Relaxed structures: P63/mmc Hf(0001) on P4/nmm SnO(001)

5 cells of Hf(0001) on 3 of SnO(001), with [1-100] along [110]; the film is strained by +1.2% and −2.6% in the plane and +0.2% along its normal. The learned potential PET-MAD placed the film on the substrate, for up to three pairs of terminations. DFT then relaxed up to 6 Å on each side of the interface, with the rest of the substrate held and the rest of the film rigid, and the same atoms of each slab alone.

The interface (Hf25O30Sn30), relaxed in r2SCAN+rVV10:
85
Lattice="3.7972 3.7972 0 -7.5945 3.7972 0 0 0 48" pbc="T T F"
Sn -3.802 1.901 6.903
Sn -0.005 1.901 6.903
Sn -3.802 5.698 6.903
O -0.006 0.003 8.064
O -1.905 1.902 8.065
O 1.893 1.902 8.065
O -3.803 3.801 8.064
O -0.006 3.801 8.064
O -1.905 5.699 8.065
Sn -5.7 3.8 9.217
Sn -1.903 3.8 9.217
Sn 1.894 3.8 9.217
Sn -3.797 1.899 11.808
Sn 0 1.899 11.808
Sn -3.797 5.696 11.808
O 0 0 12.96
O -1.899 1.899 12.96
O 1.899 1.899 12.96
O -3.797 3.797 12.96
O 0 3.797 12.96
O -1.899 5.696 12.96
Sn -5.696 3.797 14.112
Sn -1.899 3.797 14.112
Sn 1.899 3.797 14.112
Sn -3.797 1.899 16.579
Sn 0 1.899 16.579
Sn -3.797 5.696 16.579
O 0 0 17.731
O -1.899 1.899 17.731
O 1.899 1.899 17.731
O -3.797 3.797 17.731
O 0 3.797 17.731
O -1.899 5.696 17.731
Sn -5.696 3.797 18.882
Sn -1.899 3.797 18.882
Sn 1.899 3.797 18.882
Sn -3.797 1.899 21.35
Sn 0 1.899 21.35
Sn -3.797 5.696 21.35
O 0 0 22.501
O -1.899 1.899 22.501
O 1.899 1.899 22.501
O -3.797 3.797 22.501
O 0 3.797 22.501
O -1.899 5.696 22.501
Sn -5.696 3.797 23.653
Sn -1.899 3.797 23.653
Sn 1.899 3.797 23.653
Sn -0.009 1.874 26.173
Sn -3.774 5.721 26.183
Sn -0.027 5.674 26.168
O -1.91 1.845 27.317
O -7.567 3.8 27.309
O -0.051 3.782 27.326
O -1.899 5.705 27.303
O 1.902 1.922 27.37
O -3.782 3.791 27.359
Sn -1.911 3.742 28.49
Sn -5.669 3.815 28.466
Sn 1.85 3.792 28.496
Hf -1.318 1.379 31.062
Hf 1.729 2.119 31.065
Hf -3.6 3.65 31.054
Hf -0.545 4.404 31.061
Hf -2.846 6.673 31.065
Hf 0.407 0.812 33.501
Hf -1.881 3.093 33.509
Hf 1.172 3.844 33.51
Hf -4.157 5.361 33.509
Hf -1.116 6.134 33.499
Hf -1.329 1.381 36.06
Hf 1.709 2.14 36.06
Hf -3.608 3.659 36.06
Hf -0.57 4.419 36.06
Hf -2.848 6.697 36.06
Hf 0.401 0.834 38.626
Hf -1.877 3.112 38.626
Hf 1.16 3.872 38.626
Hf -4.156 5.391 38.626
Hf -1.118 6.15 38.626
Hf -1.337 1.373 41.051
Hf 1.701 2.133 41.051
Hf -3.616 3.652 41.051
Hf -0.578 4.411 41.051
Hf -2.856 6.689 41.051

The strained slab of P63/mmc Hf(0001) alone (Hf25), relaxed in r2SCAN+rVV10:
25
Lattice="3.7972 3.7972 0 -7.5945 3.7972 0 0 0 23.04" pbc="T T F"
Hf -1.342 1.349 6.56
Hf 1.695 2.107 6.56
Hf -3.62 3.626 6.561
Hf -0.583 4.385 6.56
Hf -2.861 6.665 6.561
Hf 0.38 0.795 8.943
Hf -1.898 3.073 8.943
Hf 1.139 3.833 8.941
Hf -4.177 5.351 8.942
Hf -1.139 6.11 8.941
Hf -1.332 1.356 11.52
Hf 1.706 2.115 11.52
Hf -3.611 3.634 11.52
Hf -0.573 4.394 11.52
Hf -2.851 6.672 11.52
Hf 0.398 0.809 14.086
Hf -1.88 3.087 14.086
Hf 1.157 3.847 14.086
Hf -4.159 5.365 14.086
Hf -1.121 6.125 14.086
Hf -1.34 1.348 16.51
Hf 1.698 2.107 16.51
Hf -3.619 3.626 16.51
Hf -0.581 4.386 16.51
Hf -2.859 6.664 16.51
